Relaxed surfaces of Y2Zr3Ge4 (Pnma)

Miller indices refer to the conventional cell with roughly a = 7.2 Å, b = 14.0 Å, c = 7.4 Å. A slab's termination, or an adsorbate's site, needn't be the most stable one. Unless it was free, the lattice is the bulk crystal's, which may come from another functional.

A (100) slab (32 Ge, 16 Y and 24 Zr atoms, net moment 6 μB), relaxed in r2SCAN:
72
Lattice="7.4159 0 0 0 13.9981 0 0 0 30.615" pbc="T T F"
Ge 0.859 10.499 7.835
Y 6.161 8.428 8.298
Y 6.161 12.57 8.298
Ge 4.117 0.523 9.187
Ge 4.117 6.476 9.187
Zr 3.551 3.5 9.276
Zr 2.437 8.731 9.272
Zr 2.437 12.266 9.272
Ge 4.664 10.499 9.559
Ge 0.91 3.5 10.068
Zr 6.192 1.747 10.457
Zr 6.192 5.252 10.457
Ge 0.272 7.657 10.556
Zr 0.009 10.499 10.585
Ge 0.272 13.34 10.556
Ge 2.77 10.499 11.438
Y 2.396 1.353 11.511
Y 2.396 5.646 11.511
Ge 4.61 3.5 11.847
Y 4.998 8.343 11.76
Y 4.998 12.655 11.76
Zr 7.397 3.5 12.812
Ge 7.147 0.583 12.923
Ge 7.147 6.416 12.923
Zr 1.303 8.751 12.916
Zr 1.303 12.246 12.916
Ge 6.398 10.499 13.197
Ge 2.678 3.5 13.785
Zr 4.959 1.752 14.041
Zr 4.959 5.247 14.041
Ge 3.448 7.589 14.103
Ge 3.448 13.408 14.103
Zr 3.681 10.499 14.168
Ge 0.935 10.499 15.097
Y 1.307 1.356 15.244
Y 1.307 5.644 15.244
Y 6.109 8.355 15.371
Y 6.109 12.643 15.371
Ge 6.481 3.5 15.518
Zr 3.735 3.5 16.447
Ge 3.968 0.59 16.512
Ge 3.968 6.409 16.512
Zr 2.457 8.751 16.574
Zr 2.457 12.246 16.574
Ge 4.738 10.499 16.83
Ge 1.018 3.5 17.418
Zr 6.113 1.752 17.699
Zr 6.113 5.247 17.699
Ge 0.269 7.582 17.692
Ge 0.269 13.415 17.692
Zr 0.019 10.499 17.803
Ge 2.805 10.499 18.768
Y 2.418 1.344 18.855
Y 2.418 5.656 18.855
Y 5.02 8.352 19.104
Y 5.02 12.645 19.104
Ge 4.646 3.5 19.177
Zr 7.407 3.5 20.03
Ge 7.144 0.658 20.059
Ge 7.144 6.341 20.059
Zr 1.224 8.746 20.158
Zr 1.224 12.251 20.158
Ge 6.506 10.499 20.547
Ge 2.752 3.5 21.056
Zr 4.979 1.732 21.343
Zr 4.979 5.267 21.343
Zr 3.864 10.499 21.339
Ge 3.299 7.522 21.428
Ge 3.299 13.475 21.428
Y 1.255 1.428 22.317
Y 1.255 5.571 22.317
Ge 6.557 3.5 22.78

A (011) slab (32 Ge, 16 Y and 24 Zr atoms, net moment 13.2 μB), relaxed in r2SCAN:
72
Lattice="7.3001 0 0 0 15.8411 0 0 0 27.3553" pbc="T T F"
Ge 6.123 2.541 7.798
Ge 4.827 10.461 7.798
Y 3.713 4.505 7.86
Y 7.238 12.426 7.86
Ge 2.367 6.987 7.975
Ge 1.283 14.907 7.975
Y 0.059 5.102 8.648
Y 3.591 13.022 8.648
Zr 4.956 7.68 8.686
Zr 5.994 15.601 8.686
Zr 1.081 1.729 9.007
Zr 2.569 9.649 9.007
Ge 3.259 0.029 9.538
Ge 0.391 7.95 9.538
Zr 4.715 2.326 10.117
Zr 6.235 10.247 10.117
Ge 2.234 3.769 10.389
Ge 5.031 5.146 10.401
Ge 1.416 11.689 10.389
Ge 5.919 13.066 10.401
Zr 2.529 6.547 10.758
Zr 1.121 14.467 10.758
Ge 6.92 0.908 11.191
Ge 4.03 8.828 11.191
Zr 6.213 7.148 11.73
Zr 4.737 15.068 11.73
Zr 2.357 1.351 12
Zr 1.293 9.272 12
Y 7.24 3.848 12.187
Y 3.71 11.769 12.187
Ge 5.004 1.84 12.959
Ge 5.946 9.76 12.959
Y 3.587 4.362 13.166
Ge 1.356 6.569 13.185
Y 0.063 12.282 13.166
Ge 2.294 14.49 13.185
Y 7.237 0.087 14.189
Ge 5.944 5.8 14.171
Y 3.713 8.008 14.189
Ge 5.006 13.721 14.171
Ge 1.354 2.609 14.397
Ge 2.296 10.53 14.397
Y 3.59 0.6 15.168
Y 0.06 8.521 15.168
Zr 6.007 3.098 15.356
Zr 4.943 11.018 15.356
Zr 1.087 5.222 15.625
Zr 2.563 13.142 15.625
Ge 3.27 3.541 16.165
Ge 0.38 11.462 16.165
Zr 4.771 5.823 16.598
Zr 6.179 13.743 16.598
Ge 5.884 0.68 16.966
Ge 2.269 7.224 16.955
Ge 5.066 8.601 16.966
Ge 1.381 15.144 16.955
Zr 1.065 2.123 17.239
Zr 2.585 10.043 17.239
Ge 6.909 4.42 17.818
Ge 4.041 12.34 17.818
Zr 4.731 2.72 18.349
Zr 6.219 10.641 18.349
Zr 2.344 4.689 18.669
Y 7.241 7.268 18.707
Zr 1.306 12.61 18.669
Y 3.709 15.188 18.707
Ge 4.933 5.383 19.381
Ge 6.017 13.303 19.381
Y 3.588 7.864 19.496
Y 0.062 15.785 19.496
Ge 2.473 1.908 19.557
Ge 1.177 9.829 19.557

A (101) slab (32 Ge, 16 Y and 24 Zr atoms, net moment 11.3 μB), relaxed in r2SCAN:
72
Lattice="10.4061 0 0 0 13.9981 0 0 0 24.9223" pbc="T T F"
Ge 8.626 10.499 7.81
Ge 0.198 3.5 8.219
Ge 2.862 3.5 8.165
Y 3.412 8.098 8.325
Y 3.412 12.899 8.325
Y 8.683 1.382 8.354
Y 8.683 5.617 8.354
Zr 4.956 1.827 8.492
Zr 4.956 5.172 8.492
Ge 0.59 7.716 8.604
Ge 0.59 13.281 8.604
Ge 6.338 7.599 8.77
Zr 0.75 10.499 8.761
Zr 6.135 10.499 8.79
Ge 6.338 13.399 8.77
Ge 6.899 3.5 9.532
Zr 1.557 1.681 9.812
Zr 1.557 5.318 9.812
Zr 8.645 8.676 9.812
Zr 8.645 12.321 9.812
Ge 3.437 10.499 9.885
Ge 3.896 0.602 10.728
Ge 3.896 6.397 10.728
Zr 4.187 3.5 10.85
Zr 9.434 3.5 10.877
Ge 9.585 0.645 11.111
Ge 9.585 6.354 11.111
Zr 5.248 8.744 11.398
Zr 5.248 12.253 11.398
Y 1.679 8.409 11.459
Ge 7.349 10.499 11.498
Ge 10.086 10.499 11.466
Y 1.679 12.588 11.459
Y 6.785 1.352 11.593
Y 6.785 5.647 11.593
Ge 1.602 3.5 12.065
Ge 3.519 10.499 12.857
Y 8.742 8.351 13.329
Y 8.742 12.646 13.329
Ge 8.178 3.5 13.424
Y 3.442 1.41 13.463
Zr 10.28 1.745 13.524
Ge 5.441 3.5 13.456
Zr 10.28 5.254 13.524
Y 3.442 5.589 13.463
Ge 5.942 7.644 13.811
Ge 5.942 13.353 13.811
Zr 6.093 10.499 14.045
Zr 0.934 10.499 14.072
Ge 1.225 7.601 14.194
Ge 1.225 13.396 14.194
Ge 1.684 3.5 15.037
Zr 6.883 1.677 15.11
Zr 6.883 5.322 15.11
Zr 3.564 8.68 15.11
Zr 3.564 12.317 15.11
Ge 8.629 10.499 15.39
Zr 9.393 3.5 16.132
Ge 9.19 0.6 16.152
Zr 4.371 3.5 16.161
Ge 9.19 6.4 16.152
Ge 4.531 0.717 16.318
Ge 4.531 6.282 16.318
Zr 0.165 8.826 16.43
Zr 0.165 12.171 16.43
Y 1.709 1.099 16.597
Y 1.709 5.9 16.597
Y 6.844 8.381 16.568
Y 6.844 12.616 16.568
Ge 4.923 10.499 16.703
Ge 2.259 10.499 16.758
Ge 6.901 3.5 17.112

A (021) slab (48 Ge, 24 Y and 36 Zr atoms, net moment 18.7 μB), relaxed in r2SCAN:
108
Lattice="7.3001 0 0 0 20.3943 0 0 0 29.4212" pbc="T T F"
Ge 2.282 3.854 7.76
Ge 7.087 14.159 7.771
Y 0.06 17.139 7.808
Ge 1.307 19.841 7.771
Zr 0.904 11.764 8.044
Zr 2.501 6.697 8.073
Ge 5.886 10.157 8.279
Y 3.509 1.325 8.381
Zr 4.85 4.587 8.437
Zr 2.416 14.631 8.374
Ge 1.19 9.042 8.61
Y 3.581 17.956 8.584
Zr 4.972 12.634 8.749
Zr 6.158 7.476 8.823
Ge 6.035 19.589 8.819
Y 0.01 2.079 8.943
Ge 0.326 5.153 8.885
Ge 5.103 15.447 9
Y 3.645 9.64 10.169
Ge 2.373 12.499 10.21
Ge 3.966 6.528 10.3
Ge 1.438 16.639 10.252
Zr 1.155 19.538 10.472
Ge 4.99 2.721 10.634
Zr 2.455 4.22 10.551
Zr 1.235 7.198 10.833
Y 7.298 14.18 10.842
Zr 6.048 17.428 10.908
Y 0.022 10.435 11.028
Ge 2.315 1.506 11.162
Zr 4.824 20.373 11.219
Zr 6.17 5.078 11.272
Ge 4.978 12.104 11.5
Y 3.657 14.971 11.549
Ge 5.866 7.956 11.606
Ge 3.334 18.076 11.553
Ge 2.254 9.156 12.733
Y 7.279 2.133 12.782
Ge 1.297 5.023 12.847
Ge 6.973 19.434 12.795
Zr 2.511 12.017 13.004
Zr 1.147 17.123 13.07
Ge 5.979 15.608 13.202
Y 3.67 6.687 13.362
Zr 4.913 9.93 13.442
Zr 2.401 20.073 13.42
Y 3.646 2.913 13.544
Ge 1.353 14.389 13.675
Zr 6.18 12.886 13.838
Zr 4.817 17.969 13.847
Ge 5.999 4.607 14.039
Ge 5.067 0.434 14.116
Y 0.029 7.488 14.087
Ge 0.341 10.568 14.089
Ge 1.417 1.673 15.305
Ge 3.992 11.933 15.332
Y 3.679 15.013 15.334
Ge 2.349 17.894 15.383
Zr 1.167 4.533 15.575
Zr 2.53 9.616 15.583
Ge 5.003 8.112 15.746
Y 7.296 19.588 15.877
Zr 6.051 2.429 16.001
Zr 1.263 12.572 15.979
Y 0.02 15.815 16.06
Ge 2.329 6.894 16.219
Zr 4.797 5.379 16.352
Zr 6.161 10.484 16.417
Ge 3.323 3.067 16.627
Ge 4.947 17.478 16.574
Y 3.629 20.368 16.639
Ge 5.904 13.346 16.688
Ge 2.216 14.546 17.815
Ge 6.984 4.425 17.869
Y 0.007 7.53 17.873
Ge 1.328 10.397 17.922
Zr 2.52 17.424 18.149
Zr 1.174 2.129 18.202
Ge 5.965 0.601 18.26
Y 3.672 12.066 18.394
Zr 2.398 5.073 18.513
Y 3.648 8.321 18.58
Zr 4.885 15.304 18.588
Ge 1.34 19.781 18.787
Zr 4.805 2.964 18.949
Zr 6.105 18.281 18.871
Ge 0.316 15.973 19.121
Ge 5.088 5.863 19.169
Ge 6.023 10.003 19.211
Y 7.295 12.862 19.252
Ge 1.453 7.055 20.421
Y 3.661 0.028 20.478
Ge 3.976 17.348 20.537
Ge 2.385 2.913 20.603
Zr 2.508 15.026 20.598
Zr 1.322 9.867 20.672
Y 7.231 4.546 20.837
Ge 4.84 13.46 20.812
Y 7.159 0.782 21.04
Zr 6.066 7.87 21.048
Zr 1.2 17.914 20.984
Ge 2.236 12.344 21.142
Zr 6.151 15.805 21.349
Zr 4.554 10.738 21.377
Ge 4.957 2.66 21.65
Y 3.71 5.363 21.614
Ge 3.436 8.343 21.65
Ge 5.932 18.647 21.661
